Relaxed point defects in Ta2NbC2 (C2/c)

Each is one defect in a periodic cell, named by the atoms that it adds and removes. Nearby atoms may have rearranged, and its site needn't be the most stable one. Unless it was free, the lattice is the bulk crystal's, which may come from another functional.

One interstitial Se atom (C28Nb14SeTa28), relaxed in r2SCAN with the lattice free:
71
Lattice="0.0018 -9.4466 -0.0006 -9.0175 0.0014 -5.1563 1.0867 4.7224 -10.2424" pbc="T T T"
Ta -5.677 -2.375 -14.09
C -7.516 -5.522 -12.847
C -4.769 -3.93 -12.821
C -4.8 -0.8 -12.82
C -7.487 0.794 -12.847
Nb -6.62 -4.023 -11.558
Ta -6.62 -0.687 -11.559
Ta -6.61 2.369 -11.578
Nb -1.16 -4.011 -11.513
Ta -3.894 -2.354 -11.536
Ta -1.163 -0.697 -11.514
Nb -3.893 0.69 -11.538
Ta -1.163 2.371 -11.508
Ta -3.89 4.044 -11.538
C -5.716 -5.519 -10.287
C -3.014 -3.929 -10.252
C -8.451 -0.78 -10.274
C -2.982 -0.802 -10.253
C -5.75 0.789 -10.283
C -0.288 0.796 -10.258
C -0.256 3.922 -10.259
Nb -7.555 -5.442 -9.005
Nb -2.108 -5.442 -8.998
Ta 0.62 -4.051 -8.973
Ta -4.853 -4.044 -9
Ta -7.534 -2.376 -8.996
Ta -2.107 -2.378 -9.003
Nb -4.853 -0.708 -9
Nb 0.623 -0.697 -8.973
Ta -7.555 0.693 -9.003
Ta -2.106 0.69 -8.997
Ta -4.857 2.346 -9.026
Ta 0.624 2.347 -8.975
C -4.021 -5.578 -7.764
C -3.985 0.846 -7.765
C -1.215 -3.951 -7.694
C -6.67 -3.946 -7.712
C -6.704 -0.782 -7.713
C -1.249 -0.783 -7.691
Ta -0.082 -2.353 -6.582
Nb -3.11 -4.182 -6.482
Ta -3.116 -0.537 -6.475
Ta -8.517 -7.074 -6.399
Ta -3.08 -7.076 -6.436
Ta -5.819 -5.421 -6.421
Ta -0.319 -5.44 -6.422
Nb -8.521 -4.02 -6.425
Ta -5.84 -2.351 -6.429
Ta -8.521 -0.684 -6.425
Nb -5.819 0.714 -6.42
Nb -0.325 0.729 -6.421
C -4.923 -3.948 -5.151
C -7.656 -8.656 -5.139
C -2.158 -5.558 -5.134
C -7.624 -5.517 -5.142
C 0.535 -3.948 -5.12
Se -2.178 -2.365 -5.134
C -4.892 -0.781 -5.149
C -2.198 0.829 -5.134
Ta -6.754 -4.041 -3.866
Nb -6.754 -0.704 -3.867
Ta -4.036 -8.735 -3.847
Ta -1.274 -7.1 -3.833
Nb -4.031 -5.458 -3.848
Ta -1.241 -4.193 -3.793
Nb -1.246 -0.547 -3.786
Ta -4.275 -2.377 -3.686
C -3.108 -3.946 -2.577
C -3.142 -0.778 -2.574
C -0.371 -5.575 -2.503
C -0.336 0.849 -2.504
